Relaxed crystal structures

CaZnO2 (P4/mmm), relaxed in r2SCAN:
{"group": "P4/mmm", "cell": {"a": 3.226, "c": 4.529}, "sites": [["Ca", "1a", 0, 0, 0], ["Zn", "1d", 0.5, 0.5, 0.5], ["O", "1c", 0.5, 0.5, 0], ["O", "1b", 0, 0, 0.5]]}

CaZnF4 (I41/a), relaxed in HSEsol:
{"group": "I4_1/a", "origin": 2, "cell": {"a": 5.224, "c": 10.925}, "sites": [["Ca", "4a", 0, 0.25, 0.125], ["Zn", "4b", 0, 0.25, 0.625], ["F", "16f", 0.1791, 0.0097, 0.2858]]}
